Relaxed structures: P42/nmc HfO2(001) on P-3m1 Ge2Sb2Te5(0001)

6 cells of HfO2(001) on 5 of Ge2Sb2Te5(0001), with [010] along [1-100]; the film is strained by +3.1% and −0.8% in the plane and −0.3% along its normal. The learned potential PET-MAD placed the film on the substrate, for up to three pairs of terminations. DFT then relaxed up to 6 Å on each side of the interface, with the rest of the substrate held and the rest of the film rigid, and the same atoms of each slab alone.

The interface (20 Ge, 42 Hf, 84 O, 20 Sb and 50 Te atoms), relaxed in r2SCAN+rVV10:
216
Lattice="0 7.3495 0 -10.6082 -3.6748 0 0 0 64.8" pbc="T T F"
Te -8.483 -2.448 6.51
Te -10.605 1.227 6.51
Te -6.362 1.227 6.51
Te -2.118 1.227 6.51
Te -4.24 4.902 6.51
Sb -10.603 -3.671 8.216
Sb -8.481 0.004 8.216
Sb -4.238 0.004 8.216
Sb -6.359 3.679 8.216
Sb -2.116 3.679 8.216
Te -10.606 -1.223 10.231
Te -6.363 -1.223 10.231
Te -8.485 2.452 10.231
Te -4.241 2.452 10.231
Te -2.12 6.127 10.231
Ge -8.486 -2.45 11.891
Ge -6.365 1.225 11.891
Ge -2.122 1.225 11.891
Ge -4.243 4.9 11.891
Ge 0 4.9 11.891
Te -8.486 0 13.61
Te -4.243 0 13.61
Te 0 0 13.61
Te -6.365 3.675 13.61
Te -2.122 3.675 13.61
Ge -6.365 -1.225 15.329
Ge -8.486 2.45 15.329
Ge -4.243 2.45 15.329
Ge 0 2.45 15.329
Ge -2.122 6.125 15.329
Te -8.486 -2.45 16.988
Te -6.365 1.225 16.988
Te -2.122 1.225 16.988
Te -4.243 4.9 16.988
Te 0 4.9 16.988
Sb -8.486 0 19.017
Sb -4.243 0 19.017
Sb 0 0 19.017
Sb -6.365 3.675 19.017
Sb -2.122 3.675 19.017
Te -6.365 -1.225 20.72
Te -8.486 2.45 20.72
Te -4.243 2.45 20.72
Te 0 2.45 20.72
Te -2.122 6.125 20.72
Te -8.486 -2.45 23.83
Te -6.365 1.225 23.83
Te -2.122 1.225 23.83
Te -4.243 4.9 23.83
Te 0 4.9 23.83
Sb -8.486 0 25.533
Sb -4.243 0 25.533
Sb 0 0 25.533
Sb -6.365 3.675 25.533
Sb -2.122 3.675 25.533
Te -6.365 -1.225 27.562
Te -8.486 2.45 27.562
Te -4.243 2.45 27.562
Te 0 2.45 27.562
Te -2.122 6.125 27.562
Ge -8.486 -2.45 29.222
Ge -6.365 1.225 29.222
Ge -2.122 1.225 29.222
Ge -4.243 4.9 29.222
Ge 0 4.9 29.222
Te -8.486 0 30.94
Te -4.243 0 30.94
Te 0 0 30.94
Te -6.365 3.675 30.94
Te -2.122 3.675 30.94
Ge -6.365 -1.225 32.659
Ge -8.486 2.45 32.659
Ge -4.243 2.45 32.659
Ge 0 2.45 32.659
Ge -2.122 6.125 32.659
Te -8.483 -2.437 34.325
Te -6.374 1.224 34.344
Te -2.124 1.22 34.347
Te -4.248 4.926 34.316
Te -0.013 4.917 34.323
Sb -8.471 0.033 36.349
Sb -4.244 0.034 36.319
Sb -0.02 0.035 36.34
Sb -6.378 3.705 36.388
Sb -2.118 3.702 36.393
Te -6.408 -1.203 38.041
Te -2.101 6.146 38.032
Te -8.446 2.474 38.064
Te -4.245 2.487 38.084
Te -0.047 2.477 38.072
O -9.484 -3.014 40.73
O -9.487 0.657 40.73
O -5.948 0.675 40.73
O -2.413 0.676 40.73
O -5.947 4.317 40.732
O -2.414 4.314 40.733
Hf -7.719 0.659 41.675
Hf -4.183 0.665 41.678
Hf -0.647 0.661 41.675
Hf -7.718 4.325 41.677
Hf -4.183 4.319 41.679
Hf -0.648 4.323 41.678
O -7.707 -1.183 42.538
O -4.174 -1.183 42.53
O -0.642 6.167 42.535
O -7.714 2.491 42.553
O -4.175 2.491 42.566
O -0.635 2.491 42.557
O -9.472 -3.038 43.329
O -9.473 0.636 43.329
O -5.937 0.637 43.329
O -2.401 0.637 43.329
O -5.937 4.31 43.331
O -2.4 4.31 43.331
Hf -9.474 -1.168 44.218
Hf -5.937 -1.167 44.215
Hf -9.468 2.507 44.218
Hf -5.933 2.506 44.222
Hf -2.4 2.506 44.222
Hf -2.398 6.182 44.215
O -7.705 -1.526 45.183
O -7.703 2.146 45.188
O -4.168 2.144 45.192
O -0.632 2.145 45.189
O -4.168 5.825 45.18
O -0.631 5.824 45.182
O -9.472 0.065 45.989
O -5.936 0.063 45.989
O -2.399 0.063 45.989
O -9.471 3.739 45.989
O -5.935 3.741 45.99
O -2.4 3.741 45.99
Hf -7.704 -0.314 46.973
Hf -4.168 -0.314 46.973
Hf -7.704 3.361 46.973
Hf -4.168 3.36 46.973
Hf -0.631 3.361 46.973
Hf -0.631 7.035 46.973
O -7.703 -2.152 47.977
O -7.703 1.523 47.977
O -4.167 1.523 47.977
O -0.631 1.523 47.977
O -4.167 5.198 47.977
O -0.631 5.198 47.977
O -9.471 -0.315 48.508
O -5.935 -0.315 48.508
O -2.399 -0.315 48.508
O -9.471 3.36 48.508
O -5.935 3.36 48.508
O -2.399 3.36 48.508
Hf -9.471 -2.152 49.512
Hf -9.471 1.523 49.512
Hf -5.935 1.523 49.512
Hf -2.399 1.523 49.512
Hf -5.935 5.198 49.512
Hf -2.399 5.198 49.512
O -7.703 -2.151 50.562
O -7.703 1.523 50.562
O -4.167 1.523 50.562
O -0.631 1.523 50.562
O -4.167 5.198 50.562
O -0.631 5.198 50.562
O -9.471 -0.314 51.06
O -5.935 -0.314 51.06
O -2.399 -0.314 51.06
O -9.471 3.361 51.06
O -5.935 3.361 51.06
O -2.399 3.36 51.06
Hf -7.704 -0.314 52.11
Hf -4.168 -0.314 52.11
Hf -7.704 3.361 52.11
Hf -4.168 3.36 52.11
Hf -0.631 3.361 52.11
Hf -0.631 7.035 52.11
O -7.704 -2.151 53.084
O -7.704 1.523 53.084
O -4.168 1.523 53.084
O -0.631 1.523 53.084
O -4.168 5.198 53.084
O -0.631 5.198 53.084
O -9.477 -0.313 53.717
O -5.941 -0.313 53.717
O -2.405 -0.313 53.717
O -9.477 3.361 53.717
O -5.941 3.361 53.717
O -2.405 3.361 53.717
Hf -9.492 -2.151 54.673
Hf -9.492 1.524 54.673
Hf -5.956 1.524 54.673
Hf -2.42 1.524 54.673
Hf -5.956 5.199 54.673
Hf -2.42 5.199 54.673
O -7.721 -2.139 55.655
O -7.721 1.536 55.655
O -4.185 1.536 55.655
O -0.649 1.536 55.655
O -4.185 5.211 55.655
O -0.649 5.211 55.655
O -9.49 -0.298 56.414
O -5.954 -0.298 56.414
O -2.418 -0.298 56.414
O -9.49 3.377 56.414
O -5.954 3.377 56.414
O -2.418 3.377 56.414
Hf -7.723 -0.302 57.354
Hf -4.187 -0.302 57.354
Hf -7.723 3.373 57.354
Hf -4.187 3.372 57.354
Hf -0.651 3.373 57.354
Hf -0.651 7.047 57.354
O -7.727 -2.139 58.245
O -7.727 1.536 58.245
O -4.191 1.536 58.245
O -0.655 1.536 58.245
O -4.191 5.211 58.245
O -0.655 5.211 58.245

The strained slab of P42/nmc HfO2(001) alone (42 Hf and 84 O atoms), relaxed in r2SCAN+rVV10:
126
Lattice="0 7.3495 0 -10.6082 -3.6748 0 0 0 30.72" pbc="T T F"
O -9.492 -2.999 6.61
O -9.493 0.675 6.61
O -5.956 0.676 6.61
O -2.42 0.676 6.61
O -5.956 4.35 6.609
O -2.42 4.35 6.609
Hf -7.731 0.672 7.56
Hf -4.194 0.672 7.56
Hf -0.657 0.672 7.56
Hf -7.729 4.347 7.559
Hf -4.194 4.347 7.56
Hf -0.659 4.347 7.559
O -7.709 -1.166 8.428
O -4.173 -1.166 8.428
O -7.71 2.509 8.429
O -4.173 2.509 8.429
O -0.637 2.509 8.429
O -0.637 6.183 8.428
O -9.464 -3.021 9.217
O -9.462 0.654 9.217
O -5.927 0.654 9.217
O -2.39 0.654 9.217
O -5.927 4.329 9.217
O -2.391 4.329 9.216
Hf -9.459 -1.15 10.104
Hf -5.923 -1.15 10.104
Hf -9.459 2.525 10.104
Hf -5.923 2.525 10.104
Hf -2.387 2.525 10.104
Hf -2.387 6.199 10.104
O -7.692 -1.514 11.07
O -7.692 2.161 11.07
O -4.156 2.161 11.07
O -0.62 2.161 11.07
O -4.156 5.835 11.07
O -0.62 5.835 11.07
O -9.459 0.072 11.883
O -5.923 0.072 11.883
O -2.387 0.072 11.883
O -9.459 3.747 11.883
O -5.923 3.747 11.883
O -2.387 3.747 11.883
Hf -7.691 -0.313 12.864
Hf -4.155 -0.313 12.864
Hf -7.691 3.362 12.864
Hf -4.155 3.362 12.864
Hf -0.619 3.362 12.864
Hf -0.619 7.037 12.864
O -7.691 -2.15 13.868
O -7.691 1.525 13.868
O -4.155 1.525 13.868
O -0.619 1.525 13.868
O -4.155 5.199 13.868
O -0.619 5.199 13.868
O -9.459 -0.313 14.399
O -5.923 -0.313 14.399
O -2.387 -0.313 14.399
O -9.459 3.362 14.399
O -5.923 3.362 14.399
O -2.387 3.362 14.399
Hf -9.459 -2.15 15.404
Hf -9.459 1.524 15.404
Hf -5.923 1.524 15.404
Hf -2.387 1.524 15.404
Hf -5.923 5.199 15.404
Hf -2.387 5.199 15.404
O -7.691 -2.15 16.453
O -7.691 1.525 16.453
O -4.155 1.525 16.453
O -0.619 1.525 16.453
O -4.155 5.2 16.453
O -0.619 5.2 16.453
O -9.459 -0.313 16.952
O -5.923 -0.313 16.952
O -2.387 -0.313 16.952
O -9.459 3.362 16.952
O -5.923 3.362 16.952
O -2.387 3.362 16.952
Hf -7.691 -0.313 18.002
Hf -4.155 -0.313 18.002
Hf -7.691 3.362 18.002
Hf -4.155 3.362 18.002
Hf -0.619 3.362 18.002
Hf -0.619 7.037 18.002
O -7.691 -2.15 18.976
O -7.691 1.525 18.976
O -4.155 1.525 18.976
O -0.619 1.525 18.976
O -4.155 5.2 18.976
O -0.619 5.2 18.976
O -9.465 -0.312 19.608
O -5.929 -0.312 19.608
O -2.393 -0.312 19.608
O -9.465 3.363 19.608
O -5.929 3.363 19.608
O -2.393 3.363 19.608
Hf -9.479 -2.149 20.565
Hf -9.479 1.525 20.565
Hf -5.943 1.525 20.565
Hf -2.407 1.525 20.565
Hf -5.943 5.2 20.565
Hf -2.407 5.2 20.565
O -7.708 -2.137 21.547
O -7.708 1.537 21.547
O -4.173 1.538 21.547
O -0.636 1.537 21.547
O -4.173 5.212 21.547
O -0.636 5.212 21.547
O -9.477 -0.296 22.305
O -5.941 -0.296 22.305
O -2.405 -0.296 22.305
O -9.477 3.378 22.305
O -5.941 3.378 22.305
O -2.405 3.378 22.305
Hf -7.71 -0.301 23.246
Hf -4.174 -0.301 23.246
Hf -7.71 3.374 23.246
Hf -4.174 3.374 23.246
Hf -0.638 3.374 23.246
Hf -0.638 7.049 23.246
O -7.714 -2.137 24.136
O -7.714 1.538 24.136
O -4.178 1.538 24.136
O -0.642 1.538 24.136
O -4.178 5.212 24.136
O -0.642 5.212 24.136
